Relaxed structures: amorphous Lu0.6P0.4O1.9 on 4H-SiC

The learned potential PET-MAD made the insulator by melting and quenching. DFT then relaxed each cell, the stacks only partly.

A periodic stack with two interfaces, and hydrogen caps where the channel is cut (C120H24Lu19O73P13Si120), relaxed in r2SCAN:
369
Lattice="9.2284 5.328 0 -9.2284 5.328 0 0 0 43.8174" pbc="T T T"
Si 1.572 2.657 0.035
Si -1.478 7.973 0.013
Si 0.001 10.621 0.04
Si 0.019 5.336 0.074
C -3.067 1.772 0.62
C 0.025 1.763 0.634
C -1.536 4.435 0.594
C 1.551 4.424 0.618
C 4.635 4.448 0.619
C -4.635 4.467 0.575
C -6.102 7.13 0.621
C -3.03 7.105 0.619
C 3.078 7.093 0.576
C -1.558 9.743 0.629
C 1.562 9.737 0.612
C 0.004 7.086 0.739
Si 0.001 1.778 2.51
Si 3.092 1.784 2.501
Si -1.54 4.442 2.496
Si 1.544 4.438 2.507
Si 4.62 4.446 2.489
Si 7.679 4.437 2.504
Si -4.621 4.45 2.477
Si -3.067 7.109 2.499
Si 3.076 7.107 2.48
Si 6.151 7.103 2.489
Si 1.547 9.758 2.505
Si 0.001 7.108 2.561
C -1.538 0.888 3.142
C 1.538 0.888 3.142
C -6.152 3.552 3.142
C -3.076 3.552 3.142
C 0 3.552 3.142
C 3.076 3.552 3.142
C 6.152 3.552 3.142
C -4.614 6.216 3.142
C -1.538 6.216 3.142
C 1.538 6.216 3.142
C 4.614 6.216 3.142
C 0 8.88 3.142
Si -1.538 0.888 5.036
Si 1.538 0.888 5.036
Si -6.152 3.552 5.036
Si -3.076 3.552 5.036
Si 0 3.552 5.036
Si 3.076 3.552 5.036
Si 6.152 3.552 5.036
Si -4.614 6.216 5.036
Si -1.538 6.216 5.036
Si 1.538 6.216 5.036
Si 4.614 6.216 5.036
Si 0 8.88 5.036
C -3.076 1.776 5.666
C 0 1.776 5.666
C 3.076 1.776 5.666
C -7.69 4.44 5.666
C -4.614 4.44 5.666
C -1.538 4.44 5.666
C 1.538 4.44 5.666
C 4.614 4.44 5.666
C 7.69 4.44 5.666
C -3.076 7.104 5.666
C 0 7.104 5.666
C 3.076 7.104 5.666
Si -3.076 1.776 7.554
Si 0 1.776 7.554
Si 3.076 1.776 7.554
Si -7.69 4.44 7.554
Si -4.614 4.44 7.554
Si -1.538 4.44 7.554
Si 1.538 4.44 7.554
Si 4.614 4.44 7.554
Si 7.69 4.44 7.554
Si -3.076 7.104 7.554
Si 0 7.104 7.554
Si 3.076 7.104 7.554
C 0 0 8.178
C -4.614 2.664 8.178
C -1.538 2.664 8.178
C 1.538 2.664 8.178
C 4.614 2.664 8.178
C -6.152 5.328 8.178
C -3.076 5.328 8.178
C 0 5.328 8.178
C 3.076 5.328 8.178
C 6.152 5.328 8.178
C -1.538 7.992 8.178
C 1.538 7.992 8.178
Si 0 0 10.071
Si -4.614 2.664 10.071
Si -1.538 2.664 10.071
Si 1.538 2.664 10.071
Si 4.614 2.664 10.071
Si -6.152 5.328 10.071
Si -3.076 5.328 10.071
Si 0 5.328 10.071
Si 3.076 5.328 10.071
Si 6.152 5.328 10.071
Si -1.538 7.992 10.071
Si 1.538 7.992 10.071
C -3.076 1.776 10.702
C 0 1.776 10.702
C 3.076 1.776 10.702
C -7.69 4.44 10.702
C -4.614 4.44 10.702
C -1.538 4.44 10.702
C 1.538 4.44 10.702
C 4.614 4.44 10.702
C 7.69 4.44 10.702
C -3.076 7.104 10.702
C 0 7.104 10.702
C 3.076 7.104 10.702
H -3.076 1.776 11.772
H 0 1.776 11.772
H 3.076 1.776 11.772
H -7.69 4.44 11.772
H -4.614 4.44 11.772
H -1.538 4.44 11.772
H 1.538 4.44 11.772
H 4.614 4.44 11.772
H 7.69 4.44 11.772
H -3.076 7.104 11.772
H 0 7.104 11.772
H 3.076 7.104 11.772
H -3.076 1.776 15.632
H 0 1.776 15.632
H 3.076 1.776 15.632
H -7.69 4.44 15.632
H -4.614 4.44 15.632
H -1.538 4.44 15.632
H 1.538 4.44 15.632
H 4.614 4.44 15.632
H 7.69 4.44 15.632
H -3.076 7.104 15.632
H 0 7.104 15.632
H 3.076 7.104 15.632
C -3.076 1.776 16.702
C 0 1.776 16.702
C 3.076 1.776 16.702
C -7.69 4.44 16.702
C -4.614 4.44 16.702
C -1.538 4.44 16.702
C 1.538 4.44 16.702
C 4.614 4.44 16.702
C 7.69 4.44 16.702
C -3.076 7.104 16.702
C 0 7.104 16.702
C 3.076 7.104 16.702
Si 0 0 17.333
Si -4.614 2.664 17.333
Si -1.538 2.664 17.333
Si 1.538 2.664 17.333
Si 4.614 2.664 17.333
Si -6.152 5.328 17.333
Si -3.076 5.328 17.333
Si 0 5.328 17.333
Si 3.076 5.328 17.333
Si 6.152 5.328 17.333
Si -1.538 7.992 17.333
Si 1.538 7.992 17.333
C 0 0 19.227
C -4.614 2.664 19.227
C -1.538 2.664 19.227
C 1.538 2.664 19.227
C 4.614 2.664 19.227
C -6.152 5.328 19.227
C -3.076 5.328 19.227
C 0 5.328 19.227
C 3.076 5.328 19.227
C 6.152 5.328 19.227
C -1.538 7.992 19.227
C 1.538 7.992 19.227
Si -3.076 1.776 19.85
Si 0 1.776 19.85
Si 3.076 1.776 19.85
Si -7.69 4.44 19.85
Si -4.614 4.44 19.85
Si -1.538 4.44 19.85
Si 1.538 4.44 19.85
Si 4.614 4.44 19.85
Si 7.69 4.44 19.85
Si -3.076 7.104 19.85
Si 0 7.104 19.85
Si 3.076 7.104 19.85
C -3.076 1.776 21.738
C 0 1.776 21.738
C 3.076 1.776 21.738
C -7.69 4.44 21.738
C -4.614 4.44 21.738
C -1.538 4.44 21.738
C 1.538 4.44 21.738
C 4.614 4.44 21.738
C 7.69 4.44 21.738
C -3.076 7.104 21.738
C 0 7.104 21.738
C 3.076 7.104 21.738
Si -1.538 0.888 22.369
Si 1.538 0.888 22.369
Si -6.152 3.552 22.369
Si -3.076 3.552 22.369
Si 0 3.552 22.369
Si 3.076 3.552 22.369
Si 6.152 3.552 22.369
Si -4.614 6.216 22.369
Si -1.538 6.216 22.369
Si 1.538 6.216 22.369
Si 4.614 6.216 22.369
Si 0 8.88 22.369
C -1.538 0.888 24.262
C 1.538 0.888 24.262
C -6.152 3.552 24.262
C -3.076 3.552 24.262
C 0 3.552 24.262
C 3.076 3.552 24.262
C 6.152 3.552 24.262
C -4.614 6.216 24.262
C -1.538 6.216 24.262
C 1.538 6.216 24.262
C 4.614 6.216 24.262
C 0 8.88 24.262
Si -3.082 7.102 24.835
Si -0.006 1.773 24.893
Si -7.683 4.441 24.929
Si -4.609 4.435 24.887
Si -1.534 4.428 24.878
Si 1.533 4.434 24.9
Si 4.605 4.445 24.902
Si 7.682 4.448 24.863
Si -6.15 7.102 24.892
Si 0.005 7.101 24.86
Si 3.076 7.108 24.939
Si 6.135 7.111 24.93
C -1.532 4.42 26.723
C -3.091 7.106 26.709
C -0.03 1.758 26.771
C 1.513 4.431 26.791
C 4.584 4.447 26.77
C -4.599 4.455 26.754
C 7.66 4.455 26.784
C -6.148 7.1 26.78
C -0.007 7.109 26.772
C -7.682 4.447 26.865
C 3.048 7.113 26.878
C 6.106 7.121 26.856
Si -1.566 7.99 27.047
Si 1.517 2.635 27.327
Si -1.554 2.676 27.433
Si 4.625 2.674 27.409
Si -6.093 5.34 27.406
Si -3.029 5.336 27.36
Si -0.046 5.314 27.402
Si 9.206 5.327 27.448
Si -4.658 2.734 27.48
Si 3.049 5.3 27.461
Si 6.084 5.325 27.459
Si 1.496 7.996 27.518
O -2.872 5.42 28.918
O 1.502 2.409 28.955
O -0.099 5.42 29.006
O -4.463 7.987 28.982
O -1.546 2.691 29.059
O 2.979 5.207 29.09
O -5.85 5.302 29.075
O 6.049 5.282 29.076
O 9.047 5.254 29.057
O -4.824 3.038 29.17
O 1.323 7.936 29.152
P -5.189 4.285 30.114
Lu 4.457 4.085 30.444
Lu -1.712 4.495 30.416
P 1.432 2.607 30.472
Lu 1.393 6.037 30.469
Lu 7.452 6.25 30.473
Lu 0.757 9.531 30.724
O 0.638 3.845 30.849
O -4.013 4.677 30.975
O 0.781 1.362 31.143
O 2.803 2.751 31.081
O -6.335 4.085 31.107
O -1.879 2.721 31.727
O 3.182 5.621 31.72
O 5.643 5.571 31.657
O -1.077 9.936 31.656
O -0.688 5.823 31.836
O 0.773 7.687 31.965
O 4.54 7.697 32.195
P 4.433 6.239 32.432
O 5.108 3.193 32.479
P -0.196 6.85 32.878
O -5.531 6.495 33.123
Lu 1.409 2.188 33.245
P -1.824 2.711 33.315
Lu -4.928 4.216 33.339
Lu 6.883 4.424 33.339
O -1.326 7.64 33.526
P 4.297 2.505 33.606
O -2.054 1.262 33.733
O -0.394 3.151 33.678
O -2.859 3.712 33.819
O 4.5 5.712 33.86
O 3.039 3.336 34.045
O 0.589 6.232 34.05
O 0.781 0.545 34.313
O 2.979 8.088 34.331
O -3.965 7.735 34.798
Lu 2.659 6.024 35.12
O -0.992 9.62 35.096
O -5.174 5.078 35.319
P -0.015 0.068 35.535
Lu -0.621 7.402 35.933
Lu 2.886 8.902 36.222
O -0.602 1.129 36.445
O 1.036 10.039 36.466
Lu -4.707 6.672 36.581
O 1.304 7.379 36.56
O 3.792 6.892 36.719
O 1.948 4.861 36.889
O 3.639 3.08 37.375
O -0.884 5.811 37.398
O -1.682 8.377 37.516
O -2.269 3.776 37.658
O 6.146 5.112 37.699
O -4.773 3.779 37.826
Lu 5.685 7.208 37.841
P 2.353 3.733 37.857
O 1.228 2.731 38.007
O -3.284 6.16 38.003
O -6.199 5.744 38.095
Lu 0.77 0.694 38.2
P -2.047 5.182 38.16
P 7.013 4.116 38.433
Lu 2.183 6.663 38.514
P -5.673 4.475 38.842
O 2.314 8.935 39.029
O 8.237 4.851 39.104
O 2.594 4.504 39.199
O 4.194 6.561 39.362
O -3.075 8.832 39.614
O -2.445 1.943 39.687
O -1.95 5.224 39.723
O -4.819 4.823 40.061
O 1.06 1.066 40.355
O 3.377 2.024 40.369
O 0.729 7.177 40.362
Lu -3.638 6.775 40.465
Lu 4.384 4.797 40.587
Lu -3.047 3.546 40.877
Lu 7.923 6.041 40.953
P 2.245 1.497 41.208
P 0.39 7.166 41.808
O 6.182 5.35 42.1
O -6.44 5.653 42.139
O -1.497 2.612 42.177
O 1.683 2.586 42.191
O -4.527 2.738 42.158
O 3.125 5.275 42.16
O -3.087 5.429 42.151
O -1.078 7.801 42.17
O -4.252 8.105 42.156
O 0.166 5.643 42.263
O -0.007 10.452 42.296
Si -4.603 2.68 43.739
Si 3.104 5.317 43.747
Si 6.15 5.341 43.733
Si -4.519 8.036 43.741
Si -1.522 2.652 43.797
Si -6.183 5.384 43.785
Si -3.079 5.359 43.764
Si 1.506 7.942 43.806

A periodic stack with two interfaces, and hydrogen caps where the channel is cut (C120H24Lu19O73P13Si120), relaxed in r2SCAN:
369
Lattice="9.2284 5.328 0 -9.2284 5.328 0 0 0 44.1086" pbc="T T T"
Si 6.192 5.356 0.004
Si -4.594 7.99 -0.001
Si -0.006 0.017 0.139
Si 1.519 2.664 0.107
Si -6.207 5.371 0.156
C -3.081 1.805 0.607
C 7.701 4.447 0.641
C -4.634 4.46 0.556
C -1.52 4.472 0.584
C 1.544 4.452 0.571
C 4.632 4.454 0.595
C -3.06 7.118 0.637
C 0.017 7.138 0.618
C 3.082 7.086 0.558
C -0.031 1.803 0.669
C 3.076 1.81 0.677
C -7.7 4.452 0.702
Si -3.079 1.781 2.5
Si -0.013 1.784 2.542
Si -4.617 4.441 2.501
Si -1.533 4.448 2.489
Si 1.54 4.445 2.499
Si 4.617 4.445 2.496
Si -3.068 7.105 2.509
Si 0 7.109 2.499
Si 3.081 7.093 2.481
Si -1.537 9.764 2.524
Si 3.081 1.784 2.55
Si 1.534 9.763 2.559
C -1.538 0.888 3.142
C 1.538 0.888 3.142
C -6.152 3.552 3.142
C -3.076 3.552 3.142
C 0 3.552 3.142
C 3.076 3.552 3.142
C 6.152 3.552 3.142
C -4.614 6.216 3.142
C -1.538 6.216 3.142
C 1.538 6.216 3.142
C 4.614 6.216 3.142
C 0 8.88 3.142
Si -1.538 0.888 5.036
Si 1.538 0.888 5.036
Si -6.152 3.552 5.036
Si -3.076 3.552 5.036
Si 0 3.552 5.036
Si 3.076 3.552 5.036
Si 6.152 3.552 5.036
Si -4.614 6.216 5.036
Si -1.538 6.216 5.036
Si 1.538 6.216 5.036
Si 4.614 6.216 5.036
Si 0 8.88 5.036
C -3.076 1.776 5.666
C 0 1.776 5.666
C 3.076 1.776 5.666
C -7.69 4.44 5.666
C -4.614 4.44 5.666
C -1.538 4.44 5.666
C 1.538 4.44 5.666
C 4.614 4.44 5.666
C 7.69 4.44 5.666
C -3.076 7.104 5.666
C 0 7.104 5.666
C 3.076 7.104 5.666
Si -3.076 1.776 7.554
Si 0 1.776 7.554
Si 3.076 1.776 7.554
Si -7.69 4.44 7.554
Si -4.614 4.44 7.554
Si -1.538 4.44 7.554
Si 1.538 4.44 7.554
Si 4.614 4.44 7.554
Si 7.69 4.44 7.554
Si -3.076 7.104 7.554
Si 0 7.104 7.554
Si 3.076 7.104 7.554
C 0 0 8.178
C -4.614 2.664 8.178
C -1.538 2.664 8.178
C 1.538 2.664 8.178
C 4.614 2.664 8.178
C -6.152 5.328 8.178
C -3.076 5.328 8.178
C 0 5.328 8.178
C 3.076 5.328 8.178
C 6.152 5.328 8.178
C -1.538 7.992 8.178
C 1.538 7.992 8.178
Si 0 0 10.071
Si -4.614 2.664 10.071
Si -1.538 2.664 10.071
Si 1.538 2.664 10.071
Si 4.614 2.664 10.071
Si -6.152 5.328 10.071
Si -3.076 5.328 10.071
Si 0 5.328 10.071
Si 3.076 5.328 10.071
Si 6.152 5.328 10.071
Si -1.538 7.992 10.071
Si 1.538 7.992 10.071
C -3.076 1.776 10.702
C 0 1.776 10.702
C 3.076 1.776 10.702
C -7.69 4.44 10.702
C -4.614 4.44 10.702
C -1.538 4.44 10.702
C 1.538 4.44 10.702
C 4.614 4.44 10.702
C 7.69 4.44 10.702
C -3.076 7.104 10.702
C 0 7.104 10.702
C 3.076 7.104 10.702
H -3.076 1.776 11.772
H 0 1.776 11.772
H 3.076 1.776 11.772
H -7.69 4.44 11.772
H -4.614 4.44 11.772
H -1.538 4.44 11.772
H 1.538 4.44 11.772
H 4.614 4.44 11.772
H 7.69 4.44 11.772
H -3.076 7.104 11.772
H 0 7.104 11.772
H 3.076 7.104 11.772
H -3.076 1.776 15.632
H 0 1.776 15.632
H 3.076 1.776 15.632
H -7.69 4.44 15.632
H -4.614 4.44 15.632
H -1.538 4.44 15.632
H 1.538 4.44 15.632
H 4.614 4.44 15.632
H 7.69 4.44 15.632
H -3.076 7.104 15.632
H 0 7.104 15.632
H 3.076 7.104 15.632
C -3.076 1.776 16.702
C 0 1.776 16.702
C 3.076 1.776 16.702
C -7.69 4.44 16.702
C -4.614 4.44 16.702
C -1.538 4.44 16.702
C 1.538 4.44 16.702
C 4.614 4.44 16.702
C 7.69 4.44 16.702
C -3.076 7.104 16.702
C 0 7.104 16.702
C 3.076 7.104 16.702
Si 0 0 17.333
Si -4.614 2.664 17.333
Si -1.538 2.664 17.333
Si 1.538 2.664 17.333
Si 4.614 2.664 17.333
Si -6.152 5.328 17.333
Si -3.076 5.328 17.333
Si 0 5.328 17.333
Si 3.076 5.328 17.333
Si 6.152 5.328 17.333
Si -1.538 7.992 17.333
Si 1.538 7.992 17.333
C 0 0 19.227
C -4.614 2.664 19.227
C -1.538 2.664 19.227
C 1.538 2.664 19.227
C 4.614 2.664 19.227
C -6.152 5.328 19.227
C -3.076 5.328 19.227
C 0 5.328 19.227
C 3.076 5.328 19.227
C 6.152 5.328 19.227
C -1.538 7.992 19.227
C 1.538 7.992 19.227
Si -3.076 1.776 19.85
Si 0 1.776 19.85
Si 3.076 1.776 19.85
Si -7.69 4.44 19.85
Si -4.614 4.44 19.85
Si -1.538 4.44 19.85
Si 1.538 4.44 19.85
Si 4.614 4.44 19.85
Si 7.69 4.44 19.85
Si -3.076 7.104 19.85
Si 0 7.104 19.85
Si 3.076 7.104 19.85
C -3.076 1.776 21.738
C 0 1.776 21.738
C 3.076 1.776 21.738
C -7.69 4.44 21.738
C -4.614 4.44 21.738
C -1.538 4.44 21.738
C 1.538 4.44 21.738
C 4.614 4.44 21.738
C 7.69 4.44 21.738
C -3.076 7.104 21.738
C 0 7.104 21.738
C 3.076 7.104 21.738
Si -1.538 0.888 22.368
Si 1.538 0.888 22.368
Si -6.152 3.552 22.368
Si -3.076 3.552 22.368
Si 0 3.552 22.368
Si 3.076 3.552 22.368
Si 6.152 3.552 22.368
Si -4.614 6.216 22.368
Si -1.538 6.216 22.368
Si 1.538 6.216 22.368
Si 4.614 6.216 22.368
Si 0 8.88 22.368
C -1.538 0.888 24.262
C 1.538 0.888 24.262
C -6.152 3.552 24.262
C -3.076 3.552 24.262
C 0 3.552 24.262
C 3.076 3.552 24.262
C 6.152 3.552 24.262
C -4.614 6.216 24.262
C -1.538 6.216 24.262
C 1.538 6.216 24.262
C 4.614 6.216 24.262
C 0 8.88 24.262
Si -0.003 1.776 24.895
Si -4.617 4.44 24.866
Si -1.537 4.43 24.896
Si 1.536 4.43 24.904
Si 4.617 4.443 24.898
Si -6.154 7.096 24.881
Si -3.071 7.107 24.902
Si 0.003 7.103 24.929
Si 3.072 7.099 24.887
Si 6.161 7.093 24.89
Si -1.549 9.759 24.915
Si 1.538 9.762 24.87
C -4.627 4.428 26.723
C 1.526 9.747 26.742
C -0.007 1.757 26.775
C -1.544 4.416 26.786
C 1.532 4.402 26.795
C 4.612 4.437 26.783
C -6.156 7.067 26.768
C -3.069 7.097 26.8
C 3.07 7.086 26.764
C 6.17 7.071 26.765
C -1.565 9.732 26.826
C 0.015 7.09 26.904
Si -6.165 5.285 27.328
Si 4.628 7.967 27.335
Si -1.541 2.632 27.438
Si 1.537 2.607 27.416
Si 4.597 2.654 27.361
Si -3.097 5.301 27.357
Si -0.001 5.269 27.418
Si 3.067 5.319 27.432
Si 6.133 5.322 27.438
Si 1.589 8.002 27.396
Si -0.018 10.629 27.376
Si -1.552 7.972 27.534
O -4.56 2.684 28.905
O 4.507 2.648 28.989
O -6.275 5.142 29.031
O -3.159 5.28 28.98
O 3.038 5.279 29.029
O -0.007 10.601 28.976
O 1.579 2.47 29.058
O -1.524 2.596 29.09
O -0.06 5.117 29.06
O 6.076 5.337 29.12
O 1.755 8.231 29.115
O -1.621 7.915 29.202
P -6.776 4.003 29.99
Lu -0.012 1.545 30.285
Lu -3.315 3.504 30.326
Lu 3.051 3.658 30.3
Lu -3.394 6.949 30.287
P 0.037 5.098 30.617
P 6.176 5.463 30.681
O -5.636 3.654 30.924
O -7.83 4.531 30.993
O 1.065 4.076 31.067
O 7.601 5.046 31.09
O 0.342 6.511 31.055
Lu -0.474 8.5 31.055
O -1.33 4.657 31.18
O 5.989 6.866 31.194
O 5.128 4.49 31.285
O -3.715 5.223 31.635
O -5.288 7.458 31.677
O -2.29 7.649 32.093
O 0.634 1.442 32.347
Lu -5.663 5.394 32.437
Lu 5.13 3.081 33.148
Lu -2.193 5.65 33.071
O 0.281 7.686 33.448
P 0.633 1.008 33.8
O -5.162 3.805 33.837
O -0.039 5.187 33.767
O 2.392 6.209 33.85
O -4.14 6.437 33.967
O -0.096 10.324 34.014
P 0.899 6.376 34.053
O -2.593 3.744 34.238
O -7.087 6.063 34.19
O -0.007 2.027 34.712
O 3.697 3.319 34.849
P -4.012 3.482 34.798
O 5.065 7.377 35.283
Lu -0.098 8.734 35.347
O -2.231 8.146 35.381
Lu -0.581 3.802 35.636
O 0.799 6.728 35.578
Lu -5.465 6.337 35.653
O 1.491 4.08 35.934
O -1.699 5.748 35.87
Lu 3.067 6.976 35.925
O -4.242 4.447 36.001
P 2.971 3.847 36.119
P -2.33 6.999 36.4
O 3.628 5.115 36.652
O 1.58 8.655 36.785
O -3.67 6.719 37.038
O 3.176 2.66 37.094
O -6.521 5.343 37.53
O -1.596 3.372 37.613
O -1.387 7.602 37.586
O 3.759 8.386 37.863
O 0.458 1.917 38.004
P 2.43 9.202 37.961
Lu -3.812 4.53 38.192
P -0.776 2.51 38.681
Lu 2.56 1.819 38.981
P -1.621 7.59 39.182
O -1.731 1.479 39.316
O 1.829 8.973 39.328
O -3.091 7.648 39.493
O -5.045 5.699 39.562
O -0.952 6.303 39.71
O -0.274 3.463 39.778
O -0.881 8.763 39.778
O -3.231 3.749 40.142
O 2.265 6.068 40.221
O 2.976 3.622 40.259
O 1.385 0.872 40.515
O 4.709 5.376 40.474
P 3.221 5.031 40.776
Lu 0.802 7.54 40.762
Lu 6.174 7.027 41.017
Lu -1.337 4.585 41.165
Lu 6.033 3.541 41.304
Lu -4.756 4.684 41.331
P 1.401 0.929 41.977
O -4.573 2.701 42.384
O -1.605 2.731 42.42
O 3.092 5.114 42.368
O -3.069 5.359 42.439
O 0.076 5.523 42.423
O -1.562 8.064 42.444
O 1.461 2.367 42.544
O 6.342 5.372 42.488
O -6.505 5.537 42.542
O -4.574 7.936 42.498
O 1.612 8.205 42.497
O 0.198 0.16 42.566
Si 3.096 5.298 44.024
Si 0.025 5.398 44.044
Si 4.607 7.984 44.027
Si -1.558 2.696 44.063
Si -3.058 5.373 44.086
Si -1.522 8.003 44.061
Si 1.55 8.024 44.09
